Relaxed surfaces of Mg2S5Rb4 (P1)

Miller indices refer to the conventional cell with roughly a = 6.7 Å, b = 7.5 Å, c = 7.9 Å, alpha = 62.0°, beta = 71.3°, gamma = 90.0°. A slab's termination, or an adsorbate's site, needn't be the most stable one. Unless it was free, the lattice is the bulk crystal's, which may come from another functional.

A (001) slab (4 Mg, 8 Rb and 10 S atoms), relaxed in r2SCAN+rVV10 with the first 9 atoms held:
22
Lattice="6.6818 0 0 -0.225 7.6693 0 0 0 26.552" pbc="T T F"
S 5.912 2.933 11.213
S 1.771 6.365 11.374
Rb 5.411 7.454 11.994
Rb 2.303 1.973 12.123
S 3.308 5.095 12.077
Rb 5.204 3.609 14.429
Rb 1.877 5.974 14.746
S 5.037 0.13 15.25
S 1.654 2.663 15.313
Rb 2.493 6.603 8.026
Rb 6.206 1.672 8.263
S 2.393 3.332 8.797
S 5.697 5.936 8.81
Mg 4.282 4.283 9.997
Mg 0.657 4.554 10.077
Mg 3.305 1.31 16.529
Mg 0.219 1.08 16.557
S 4.472 3.199 17.674
S 1.657 7.312 17.66
Rb 1.452 4.091 18.425
Rb 4.803 6.446 18.446
S 5.856 1.923 18.645

A (010) slab (4 Mg, 8 Rb and 10 S atoms), relaxed in r2SCAN+rVV10 with the first 6 atoms held:
22
Lattice="6.6818 0 0 -2.4203 7.8502 0 0 0 28.6069" pbc="T T F"
Rb 0.346 0.31 12.546
S 0.625 3.796 13.048
Rb 4.175 3.992 14.328
Rb 1.274 6.818 14.279
S -1.799 7.028 15.585
Rb 0.848 2.395 16.101
Rb 4.046 3.736 8.153
S 0.893 3.585 9.231
Rb 0.845 6.686 10.04
S 4.87 1.515 10.45
Mg -0.757 3.652 11.058
S 4.064 5.234 11.075
Mg 2.288 3.544 11.259
S 3.448 1.458 12.028
S 2.282 5.083 16.89
S 3.788 0.936 17.339
Mg 3.262 7.272 17.394
Mg -0.399 7.066 17.578
S 0.734 4.951 18.326
Rb 4.353 3.858 18.933
S -2.04 7.284 19.408
Rb 1.404 7.461 20.407

A (011) slab (4 Mg, 8 Rb and 10 S atoms), relaxed in r2SCAN+rVV10 with the first 8 atoms held:
22
Lattice="6.6818 0 0 -2.6453 7.242 0 0 0 29.5274" pbc="T T F"
Rb -0.087 6.494 12.459
S 0.662 2.02 12.737
S -0.874 3.216 13.56
Rb 5.914 0.025 14.717
Rb 2.766 3.148 14.811
S 2.167 0.39 16.574
Rb -0.567 4.01 16.826
S 3.042 5.254 17.278
Rb 1.441 6.339 8.689
S -0.255 4.107 9.731
Rb 0.061 0.749 9.917
S 3.285 1.733 10.353
Mg 1.683 3.479 11.033
Mg 4.68 3.55 11.279
S 3.053 5.343 11.767
Mg 1.38 6.927 18.031
Mg -2.242 7.026 18.22
S 5.442 1.547 18.67
Rb 2.093 2.645 19.067
S 0.497 5.539 19.837
S -1.139 6.771 20.411
Rb 4.961 3.708 21.025
